Relaxed structures: C2/m As2Te3(001) on P21/m V2O5(001)

3 cells of As2Te3(001) on 4 of V2O5(001), with [1-30] along [1-20]; the film is strained by +3.6% and −3.1% in the plane and −1.0% along its normal. The learned potential PET-MAD placed the film on the substrate, for up to three pairs of terminations. DFT then relaxed up to 6 Å on each side of the interface, with the rest of the substrate held and the rest of the film rigid, and the same atoms of each slab alone.

The interface (36 As, 120 O, 54 Te and 48 V atoms), relaxed in r2SCAN+rVV10:
258
Lattice="7.0981 6.2482 0 -7.0981 6.2482 0 0 0 64" pbc="T T F"
O -0.884 1.88 6.669
O -4.433 8.128 6.669
O -0.884 8.128 6.669
O 2.665 8.128 6.669
O -4.438 5.883 8.051
O -0.889 5.883 8.051
O 2.66 5.883 8.051
O 6.209 5.883 8.051
V -0.886 1.484 8.173
V -4.435 7.732 8.173
V -0.886 7.732 8.173
V 2.663 7.732 8.173
O 0.885 1.509 8.786
O -2.664 7.757 8.786
O 0.885 7.757 8.786
O 4.434 7.757 8.786
O -0.889 3.382 8.915
O 2.659 3.382 8.915
O -0.889 9.631 8.915
O 2.659 9.631 8.915
V -4.439 4.907 9.471
V -0.89 4.907 9.471
V 2.659 4.907 9.471
V -0.89 11.155 9.471
O -2.664 5.21 9.932
O 0.885 5.21 9.932
O 4.434 5.21 9.932
O 0.885 11.458 9.932
O -0.89 0.82 10.414
O -4.44 7.068 10.414
O -0.89 7.068 10.414
O 2.659 7.068 10.414
V 0.884 1.134 10.859
V -2.665 7.382 10.859
V 0.884 7.382 10.859
V 4.433 7.382 10.859
O -2.664 2.663 11.388
O 0.885 2.663 11.388
O -2.664 8.911 11.388
O 0.885 8.911 11.388
O -4.439 4.529 11.56
O -0.89 4.529 11.56
O 2.659 4.529 11.56
O -0.89 10.777 11.56
V -2.665 4.567 12.164
V 0.884 4.567 12.164
V 4.433 4.567 12.164
V 0.884 10.815 12.164
O -6.211 6.4 12.29
O -2.662 6.4 12.29
O 0.887 6.4 12.29
O 4.436 6.4 12.29
O -0.887 1.953 13.661
O -2.662 4.147 13.671
O 0.887 4.147 13.671
O 4.436 4.147 13.671
O -4.436 8.201 13.661
O -0.887 8.201 13.661
O 2.662 8.201 13.661
O 0.887 10.395 13.671
O -4.436 5.948 15.042
O -0.887 5.948 15.042
O 2.662 5.948 15.042
O 6.211 5.948 15.042
V -0.887 1.554 15.186
V -4.436 7.802 15.186
V -0.887 7.802 15.186
V 2.662 7.802 15.186
O 0.887 1.559 15.786
O -2.662 7.808 15.786
O 0.887 7.808 15.786
O 4.436 7.808 15.786
O -0.887 3.425 15.94
O 2.662 3.425 15.94
O -0.887 9.673 15.94
O 2.662 9.673 15.94
V -4.436 4.974 16.472
V -0.887 4.974 16.472
V 2.662 4.974 16.472
V -0.887 11.222 16.472
O -2.662 5.287 16.943
O 0.887 5.287 16.943
O 4.436 5.287 16.943
O 0.887 11.535 16.943
O -0.887 0.85 17.386
O -4.436 7.098 17.386
O -0.887 7.098 17.386
O 2.662 7.098 17.386
V 0.887 1.163 17.857
V -2.662 7.411 17.857
V 0.887 7.411 17.857
V 4.436 7.411 17.857
O -2.662 2.712 18.388
O 0.887 2.712 18.388
O -2.662 8.96 18.388
O 0.887 8.96 18.388
O -4.436 4.577 18.543
O -0.887 4.577 18.543
O 2.662 4.577 18.543
O -0.887 10.826 18.543
V -2.662 4.583 19.143
V 0.887 4.583 19.143
V 4.436 4.583 19.143
V 0.887 10.831 19.143
O -6.211 6.437 19.287
O -2.662 6.437 19.287
O 0.887 6.437 19.287
O 4.436 6.437 19.287
O -0.887 1.99 20.657
O -2.662 4.184 20.668
O 0.887 4.184 20.668
O 4.436 4.184 20.668
O -4.436 8.238 20.657
O -0.887 8.238 20.657
O 2.662 8.238 20.657
O 0.887 10.432 20.668
O -4.444 6.007 22.042
O -0.884 6.008 22.041
O 2.676 6.014 22.061
O 6.192 6.014 22.059
V -0.897 1.625 22.175
V -4.448 7.866 22.17
V -0.877 7.866 22.17
V 2.669 7.873 22.175
O 0.873 1.624 22.779
O -2.663 7.865 22.754
O 0.898 7.873 22.78
O 4.434 7.887 22.805
O -0.89 3.499 22.931
O 2.655 3.494 22.927
O -0.885 9.742 22.926
O 2.66 9.748 22.934
V -4.445 5.04 23.46
V -0.884 5.039 23.458
V 2.657 5.03 23.467
V -0.888 11.279 23.464
O 0.886 5.346 23.941
O -2.665 5.352 23.946
O 0.883 11.597 23.942
O 4.434 5.328 23.963
O -0.897 0.926 24.426
O -4.445 7.175 24.381
O -0.881 7.176 24.382
O 2.667 7.174 24.424
V 0.879 1.242 24.846
V -2.663 7.504 24.781
V 0.892 7.49 24.851
V 4.434 7.489 24.891
O -2.663 9.041 25.304
O 0.879 2.771 25.41
O 0.894 9.018 25.417
O -2.666 2.754 25.49
O 2.647 4.649 25.545
O -4.433 4.661 25.549
O -0.898 4.66 25.539
O -0.879 10.898 25.538
V 4.435 4.641 26.086
V -2.665 4.74 26.113
V 0.873 4.667 26.138
V 0.883 10.921 26.142
O -6.201 6.515 26.29
O 0.879 6.511 26.29
O 4.43 6.472 26.324
O -2.664 6.567 26.257
O 4.422 4.076 27.579
O 0.859 4.256 27.663
O -2.676 4.447 27.68
O 0.863 10.513 27.668
As -3.915 7.345 29.163
As 3.104 9.289 29.318
As 3.086 5.36 29.364
Te -1.459 7.331 29.975
Te -1.505 3.019 30.131
Te 5.585 5.364 30.148
Te 2.205 3.158 30.724
Te -4.883 5.251 30.677
Te 2.129 7.343 30.952
As -2.232 5.258 31.956
As 4.855 7.341 32.016
As -2.238 9.427 31.971
Te 0.258 1.082 33.108
Te 0.263 5.233 33.131
Te 0.262 9.438 33.133
Te -3.213 3.26 33.75
Te -3.196 7.321 33.656
Te 3.879 5.147 33.768
As -0.696 3.183 34.792
As -0.696 7.348 34.792
As -0.696 11.514 34.792
Te 1.92 3.118 36.269
Te -5.179 5.201 36.269
Te 1.92 7.284 36.269
Te -1.582 5.233 36.702
Te 5.516 7.316 36.702
Te -1.582 9.399 36.702
As 0.84 1.052 37.718
As 0.84 5.218 37.718
As 0.84 9.383 37.718
As -2.959 3.197 38.96
As 4.139 5.28 38.96
As -2.959 7.363 38.96
Te -0.54 3.175 39.992
Te -0.54 7.34 39.992
Te -0.54 11.506 39.992
Te 3.07 3.208 40.421
Te -4.028 5.29 40.421
Te 3.07 7.373 40.421
As -1.419 5.242 41.885
As 5.679 7.324 41.885
As -1.419 9.407 41.885
Te 1.081 1.059 43.012
Te 1.081 5.225 43.012
Te 1.081 9.39 43.012
Te -2.409 3.183 43.568
Te 4.689 5.266 43.568
Te -2.409 7.349 43.568
As 0.088 3.183 44.687
As 0.088 7.348 44.687
As 0.088 11.514 44.687
Te 2.704 3.118 46.163
Te -4.394 5.201 46.163
Te 2.704 7.284 46.163
Te -0.798 1.068 46.597
Te -0.798 5.233 46.597
Te -0.798 9.399 46.597
As 1.624 5.218 47.612
As -5.474 7.3 47.612
As 1.624 9.383 47.612
As -2.175 3.197 48.855
As 4.923 5.28 48.855
As -2.175 7.363 48.855
Te 0.245 3.175 49.886
Te 0.245 7.34 49.886
Te 0.245 11.506 49.886
Te -3.243 5.29 50.315
Te 3.855 7.373 50.315
Te -3.243 9.456 50.315
As -0.635 1.076 51.779
As -0.635 5.242 51.779
As -0.635 9.407 51.779
Te 1.894 5.245 52.865
Te -5.204 7.327 52.865
Te 1.894 9.41 52.865
Te -1.558 3.167 53.499
Te 5.54 5.25 53.499
Te -1.558 7.332 53.499
As 0.957 3.166 54.596
As 0.957 7.332 54.596
As 0.957 11.497 54.596
Te -3.409 5.236 55.901
Te 3.689 7.319 55.901
Te -3.409 9.402 55.901
Te 0.219 1.084 56.555
Te 0.219 5.249 56.555
Te 0.219 9.415 56.555
As 2.696 5.238 57.329
As -4.402 7.32 57.329
As 2.696 9.403 57.329

The strained slab of C2/m As2Te3(001) alone (36 As and 54 Te atoms), relaxed in r2SCAN+rVV10:
90
Lattice="7.0981 6.2482 0 -7.0981 6.2482 0 0 0 43.2" pbc="T T F"
As 3.115 5.252 7.579
As -3.983 7.335 7.578
As 3.115 9.418 7.579
Te -1.51 3.166 8.338
Te 5.587 5.248 8.337
Te -1.511 7.331 8.337
Te 2.139 3.168 9.062
Te -4.958 5.251 9.062
Te 2.139 7.334 9.062
As -2.232 5.261 10.29
As 4.866 7.343 10.289
As -2.232 9.426 10.29
Te 0.254 1.091 11.411
Te 0.254 5.256 11.411
Te 0.254 9.422 11.411
Te -3.202 3.169 11.995
Te 3.896 5.252 11.995
Te -3.202 7.335 11.995
As -0.687 3.19 13.106
As -0.687 7.355 13.106
As -0.687 11.521 13.106
Te 1.929 3.126 14.582
Te -5.17 5.208 14.582
Te 1.929 7.291 14.582
Te -1.573 5.24 15.016
Te 5.525 7.323 15.016
Te -1.573 9.406 15.016
As 0.849 1.06 16.031
As 0.849 5.225 16.031
As 0.849 9.39 16.031
As -2.95 3.204 17.274
As 4.148 5.287 17.274
As -2.95 7.37 17.274
Te -0.531 3.182 18.305
Te -0.531 7.348 18.305
Te -0.531 11.513 18.305
Te 3.079 3.215 18.734
Te -4.019 5.298 18.734
Te 3.079 7.38 18.734
As -1.41 5.249 20.198
As 5.688 7.332 20.198
As -1.41 9.414 20.198
Te 1.09 1.067 21.325
Te 1.09 5.232 21.325
Te 1.09 9.398 21.325
Te -2.4 3.191 21.882
Te 4.698 5.274 21.882
Te -2.4 7.356 21.882
As 0.097 3.19 23
As 0.097 7.355 23
As 0.097 11.521 23
Te 2.713 3.126 24.476
Te -4.385 5.208 24.476
Te 2.713 7.291 24.476
Te -0.789 1.075 24.91
Te -0.789 5.24 24.91
Te -0.789 9.406 24.91
As 1.633 5.225 25.925
As -5.465 7.308 25.925
As 1.633 9.39 25.925
As -2.166 3.204 27.168
As 4.932 5.287 27.168
As -2.166 7.37 27.168
Te 0.254 3.182 28.199
Te 0.254 7.348 28.199
Te 0.254 11.513 28.199
Te -3.234 5.298 28.628
Te 3.864 7.38 28.628
Te -3.234 9.463 28.628
As -0.626 1.083 30.092
As -0.626 5.249 30.092
As -0.626 9.414 30.092
Te 1.903 5.252 31.178
Te -5.195 7.335 31.178
Te 1.903 9.418 31.178
Te -1.549 3.174 31.812
Te 5.55 5.257 31.812
Te -1.549 7.34 31.812
As 0.966 3.173 32.909
As 0.966 7.339 32.909
As 0.966 11.504 32.909
Te -3.4 5.244 34.214
Te 3.698 7.326 34.214
Te -3.4 9.409 34.214
Te 0.228 1.091 34.868
Te 0.228 5.257 34.868
Te 0.228 9.422 34.868
As 2.705 5.245 35.642
As -4.394 7.327 35.642
As 2.705 9.41 35.642
